Relaxed crystal structures

Fe11O16 (P-4m2), relaxed in r2SCAN+U:
{"group": "P-4m2", "cell": {"a": 5.952, "c": 8.43}, "sites": [["Fe", "1c", 0.5, 0.5, 0.5], ["Fe", "2g", 0, 0.5, 0.2458], ["Fe", "4j", 0.248, 0, 0.3712], ["Fe", "4k", 0.24, 0.5, 0.8756], ["O", "4j", 0.279, 0, 0.1434], ["O", "4k", 0.2432, 0.5, 0.6296], ["O", "4k", 0.2643, 0.5, 0.1187], ["O", "4j", 0.2433, 0, 0.6161]]}

Fe17O24 (Cm), relaxed in r2SCAN+U:
{"group": "Im", "cell": {"a": 5.955, "b": 17.94, "c": 8.442, "beta": 89.66}, "sites": [["Fe", "4b", 0, 0.3337, 0], ["Fe", "2a", 0.4987, 0, 0.2455], ["Fe", "4b", 0.496, 0.3362, 0.2563], ["Fe", "4b", 0.0006, 0.0839, 0.3729], ["Fe", "4b", -0.0018, 0.2506, 0.3789], ["Fe", "4b", -0.0068, 0.4204, 0.3741], ["Fe", "2a", 0.2458, 0, 0.6277], ["Fe", "2a", 0.7499, 0, 0.6304], ["Fe", "4b", 0.2513, 0.3331, 0.6265], ["Fe", "4b", 0.7449, 0.3317, 0.6266], ["O", "4b", -0.0023, 0.0977, 0.147], ["O", "4b", -0.0027, 0.2465, 0.1242], ["O", "4b", 0.0085, 0.4175, 0.1306], ["O", "2a", 0.2775, 0, 0.8604], ["O", "2a", 0.719, 0, 0.8564], ["O", "4b", 0.2605, 0.3328, 0.8705], ["O", "4b", 0.743, 0.3368, 0.8715], ["O", "4b", 0.4997, 0.0886, 0.1205], ["O", "4b", 0.4978, 0.2455, 0.1349], ["O", "4b", 0.4873, 0.4177, 0.1127], ["O", "2a", 0.2357, 0, 0.378], ["O", "2a", 0.7592, 0, 0.3805], ["O", "4b", 0.2334, 0.3337, 0.3867], ["O", "4b", 0.7549, 0.3371, 0.3856]]}

Fe3O4 (I41/amd), relaxed in r2SCAN+U:
{"group": "I4_1/amd", "origin": 2, "cell": {"a": 5.946, "c": 8.66}, "sites": [["Fe", "4a", 0, 0.75, 0.125], ["Fe", "8d", 0, 0, 0.5], ["O", "16h", 0, 0.4828, 0.2645]]}

Fe3O4 (Fd-3m), relaxed in HSE06:
{"group": "Fd-3m", "origin": 2, "cell": {"a": 8.415}, "sites": [["Fe", "8a", 0.125, 0.125, 0.125], ["Fe", "16d", 0.5, 0.5, 0.5], ["O", "32e", 0.2545, 0.2545, 0.2545]]}

Fe23O32 (P-4m2), relaxed in r2SCAN+U:
{"group": "P-4m2", "cell": {"a": 5.95, "c": 17.13}, "sites": [["Fe", "2g", 0, 0.5, 0.1206], ["Fe", "2f", 0.5, 0.5, 0.2499], ["Fe", "2g", 0, 0.5, 0.6278], ["Fe", "1d", 0, 0, 0.5], ["Fe", "4k", 0.2399, 0.5, 0.9384], ["Fe", "4j", 0.2514, 0, 0.1825], ["Fe", "4j", 0.25, 0, 0.6891], ["Fe", "4k", 0.2497, 0.5, 0.4373], ["O", "4j", 0.2762, 0, 0.07], ["O", "4k", 0.2645, 0.5, 0.0586], ["O", "4j", 0.2441, 0, 0.8108], ["O", "4k", 0.2336, 0.5, 0.8185], ["O", "4k", 0.2311, 0.5, 0.3188], ["O", "4j", 0.2286, 0, 0.3027], ["O", "4k", 0.2668, 0.5, 0.5562], ["O", "4j", 0.2671, 0, 0.5702]]}

Fe23O32 (C2/m), relaxed in r2SCAN+U:
{"group": "C2/m", "cell": {"a": 11.805, "b": 11.937, "c": 8.441, "beta": 90.61}, "sites": [["Fe", "4i", 0.2406, 0, -0.0053], ["Fe", "2b", 0, 0.5, 0], ["Fe", "4f", 0.25, 0.25, 0.5], ["Fe", "4h", 0, 0.2508, 0.5], ["Fe", "8j", 0.1167, 0.1232, 0.2406], ["Fe", "8j", 0.1253, 0.3734, 0.254], ["Fe", "4i", 0.3744, 0, 0.3744], ["Fe", "4i", 0.8763, 0, 0.385], ["Fe", "8j", 0.1298, 0.2521, 0.8819], ["O", "4i", 0.2417, 0, 0.2383], ["O", "4i", 0.5076, 0, 0.2508], ["O", "8j", 0.3764, 0.125, 0.509], ["O", "4i", 0.7451, 0, 0.2457], ["O", "4i", 0.0079, 0, 0.265], ["O", "8j", 0.8729, 0.1296, 0.5133], ["O", "8j", 0.9948, 0.2513, 0.7556], ["O", "8j", 0.2591, 0.2504, 0.75], ["O", "8j", 0.1353, 0.1255, 0.0093], ["O", "8j", 0.1286, 0.3819, 0.0113]]}

Fe23O32 (Cm), relaxed in r2SCAN+U:
{"group": "Cm", "cell": {"a": 11.895, "b": 11.961, "c": 8.456, "beta": 89.92}, "sites": [["Fe", "2a", 0.5, 0, 0], ["Fe", "4b", 0.2527, 0.2478, 0.4993], ["Fe", "2a", 0.2547, 0, 0.2424], ["Fe", "2a", 0.7593, 0, 0.2373], ["Fe", "4b", 0.0043, 0.2485, 0.7445], ["Fe", "2a", 0.1257, 0, 0.6262], ["Fe", "2a", 0.3799, 0, 0.622], ["Fe", "2a", 0.6301, 0, 0.6201], ["Fe", "2a", 0.8793, 0, 0.6218], ["Fe", "4b", 0.1283, 0.2495, 0.12], ["Fe", "4b", 0.3813, 0.2511, 0.1197], ["Fe", "4b", 0.0046, 0.126, 0.367], ["Fe", "4b", 0.0062, 0.376, 0.3713], ["Fe", "4b", 0.2495, 0.1234, 0.8733], ["Fe", "4b", 0.2536, 0.3777, 0.8661], ["O", "2a", 0.1452, 0, 0.853], ["O", "2a", 0.8564, 0, 0.8531], ["O", "4b", 1.0013, 0.1442, 0.1432], ["O", "2a", 0.3716, 0, 0.8715], ["O", "2a", 0.6315, 0, 0.8745], ["O", "4b", 0.4979, 0.1273, 0.1312], ["O", "4b", 0.1213, 0.2518, 0.3744], ["O", "4b", 0.3838, 0.2474, 0.3669], ["O", "4b", 0.2521, 0.1197, 0.6279], ["O", "4b", 0.2502, 0.374, 0.6279], ["O", "2a", 0.1236, 0, 0.378], ["O", "2a", 0.3869, 0, 0.3701], ["O", "4b", 0.2593, 0.1292, 0.1136], ["O", "2a", 0.6244, 0, 0.3637], ["O", "2a", 0.8865, 0, 0.3754], ["O", "4b", 0.7554, 0.1325, 0.1126], ["O", "4b", 0.1367, 0.2512, 0.8688], ["O", "4b", 0.8719, 0.2513, 0.8773], ["O", "4b", 0.0085, 0.1223, 0.6088], ["O", "4b", 0.0027, 0.3757, 0.6111]]}

Fe3O4 (Pm), relaxed in r2SCAN+U:
{"group": "Pm", "cell": {"a": 5.931, "b": 5.981, "c": 8.514, "beta": 89.71}, "sites": [["Fe", "1a", 0.997, 0, 0.996], ["Fe", "1b", -0.0036, 0.5, 0.2532], ["Fe", "1b", 0.4926, 0.5, 0.4993], ["Fe", "1a", 0.4977, 0, 0.7599], ["Fe", "1a", 0.2456, 0, 0.379], ["Fe", "1a", 0.7443, 0, 0.3782], ["Fe", "2c", -0.0052, 0.2479, 0.6249], ["Fe", "1b", 0.2407, 0.5, 0.878], ["Fe", "1b", 0.7484, 0.5, 0.8761], ["Fe", "2c", 0.4957, 0.2435, 0.1296], ["O", "1a", 0.266, 0, 0.1313], ["O", "1a", 0.7235, 0, 0.133], ["O", "2c", 0.9834, 0.2655, 0.8561], ["O", "1b", 0.2293, 0.5, 0.6284], ["O", "1b", 0.7528, 0.5, 0.632], ["O", "2c", 0.4949, 0.249, 0.3678], ["O", "1b", 0.2607, 0.5, 0.123], ["O", "1b", 0.7355, 0.5, 0.1178], ["O", "2c", 0.502, 0.259, 0.8882], ["O", "1a", 0.2329, 0, 0.6314], ["O", "1a", 0.757, 0, 0.627], ["O", "2c", -0.0053, 0.249, 0.3875]]}
